Relaxed structures: ScSCl

In ScSCl, one Sc atom in 8 was replaced by Ga, Zr or Sn. All runs used one cell of 24 atoms, in which the atoms and the lattice relaxed.

ScSCl (Pmmn), relaxed in r2SCAN+D3(BJ) (VASP):
{"group": "Pmmn", "origin": 2, "cell": {"a": 3.676, "b": 5.094, "c": 7.333}, "sites": [["Cl", "2b", 0.25, 0.75, 0.6272], ["S", "2b", 0.25, 0.75, 0.1042], ["Sc", "2a", 0.25, 0.25, 0.1417]]}

Ga substituting for Sc in ScSCl (Pmmn), 1 in 8, relaxed in r2SCAN+D3(BJ) (VASP):
{"group": "Fmm2", "cell": {"a": 10.17, "b": 14.59, "c": 14.639}, "sites": [["Cl", "8b", 0.25, 0.25, 0.313], ["Cl", "8c", 0, 0.1147, 0.1806], ["Cl", "8c", 0, 0.1269, 0.689], ["Cl", "8d", 0.2478, 0, 0.3127], ["Ga", "4a", 0, 0, 0.0613], ["S", "8b", 0.25, 0.25, 0.0528], ["S", "8c", 0, 0.1203, 0.9497], ["S", "8c", 0, 0.1257, 0.4499], ["S", "8d", 0.2478, 0, 0.0527], ["Sc", "4a", 0, 0, 0.5742], ["Sc", "8c", 0, 0.2477, 0.0732], ["Sc", "16e", 0.248, 0.1246, 0.4293]]}

Ga substituting for Sc in ScSCl (Pmmn), 1 in 8, relaxed in rev-vdW-DF2 (VASP):
{"group": "Fmm2", "cell": {"a": 10.18, "b": 14.569, "c": 14.651}, "sites": [["Cl", "8b", 0.25, 0.25, 0.313], ["Cl", "8c", 0, 0.116, 0.1815], ["Cl", "8c", 0, 0.1267, 0.6889], ["Cl", "8d", 0.2476, 0, 0.3129], ["Ga", "4a", 0, 0, 0.0608], ["S", "8b", 0.25, 0.25, 0.0534], ["S", "8c", 0, 0.1211, 0.9486], ["S", "8c", 0, 0.1257, 0.4492], ["S", "8d", 0.2486, 0, 0.053], ["Sc", "4a", 0, 0, 0.5738], ["Sc", "8c", 0, 0.248, 0.0728], ["Sc", "16e", 0.2477, 0.1247, 0.4297]]}

Zr substituting for Sc in ScSCl (Pmmn), 1 in 8, relaxed in r2SCAN+D3(BJ) (VASP):
{"group": "Fmm2", "cell": {"a": 10.22, "b": 14.673, "c": 14.547}, "sites": [["Cl", "8b", 0.25, 0.25, 0.1857], ["Cl", "8c", 0, 0.1231, 0.8151], ["Cl", "8c", 0, 0.1247, 0.3135], ["Cl", "8d", 0.2499, 0, 0.1849], ["S", "8b", 0.25, 0.25, 0.4436], ["S", "8c", 0, 0.1255, 0.5553], ["S", "8c", 0, 0.1269, 0.0575], ["S", "8d", 0.2488, 0, 0.942], ["Sc", "4a", 0, 0, 0.4317], ["Sc", "8c", 0, 0.2482, 0.4303], ["Sc", "16e", 0.2483, 0.1253, 0.5684], ["Zr", "4a", 0, 0, 0.9389]]}

Zr substituting for Sc in ScSCl (Pmmn), 1 in 8, relaxed in rev-vdW-DF2 (VASP):
{"group": "Fmm2", "cell": {"a": 10.221, "b": 14.632, "c": 14.534}, "sites": [["Cl", "8b", 0.25, 0.25, 0.1855], ["Cl", "8c", 0, 0.1232, 0.8151], ["Cl", "8c", 0, 0.1247, 0.3136], ["Cl", "8d", 0.2498, 0, 0.1848], ["S", "8b", 0.25, 0.25, 0.4424], ["S", "8c", 0, 0.1255, 0.5565], ["S", "8c", 0, 0.1272, 0.0589], ["S", "8d", 0.249, 0, 0.9407], ["Sc", "4a", 0, 0, 0.4325], ["Sc", "8c", 0, 0.2481, 0.431], ["Sc", "16e", 0.2483, 0.1253, 0.5677], ["Zr", "4a", 0, 0, 0.9398]]}

Sn substituting for Sc in ScSCl (Pmmn), 1 in 8, spin-polarized, relaxed in r2SCAN+D3(BJ) (VASP):
{"group": "Fmm2", "cell": {"a": 10.244, "b": 14.821, "c": 14.692}, "sites": [["Cl", "8b", 0.25, 0.25, 0.1869], ["Cl", "8c", 0, 0.1238, 0.3134], ["Cl", "8c", 0, 0.135, 0.8082], ["Cl", "8d", 0.2491, 0, 0.6868], ["S", "8b", 0.25, 0.25, 0.4496], ["S", "8c", 0, 0.1244, 0.5519], ["S", "8c", 0, 0.1263, 0.0515], ["S", "8d", 0.2469, 0, 0.4505], ["Sc", "4a", 0, 0, 0.4282], ["Sc", "8c", 0, 0.2482, 0.4288], ["Sc", "16e", 0.248, 0.1256, 0.5722], ["Sn", "4a", 0, 0, 0.9275]]}

Sn substituting for Sc in ScSCl (Pmmn), 1 in 8, spin-polarized, relaxed in rev-vdW-DF2 (VASP) (doubtful):
{"group": "Fmm2", "cell": {"a": 10.247, "b": 14.796, "c": 14.716}, "sites": [["Cl", "8b", 0.25, 0.25, 0.1871], ["Cl", "8c", 0, 0.1237, 0.3132], ["Cl", "8c", 0, 0.1362, 0.8073], ["Cl", "8d", 0.2487, 0, 0.6869], ["S", "8b", 0.25, 0.25, 0.449], ["S", "8c", 0, 0.1246, 0.5524], ["S", "8c", 0, 0.1272, 0.0523], ["S", "8d", 0.2457, 0, 0.4511], ["Sc", "4a", 0, 0, 0.4274], ["Sc", "8c", 0, 0.2479, 0.4295], ["Sc", "16e", 0.2478, 0.1258, 0.5721], ["Sn", "4a", 0, 0, 0.9264]]}
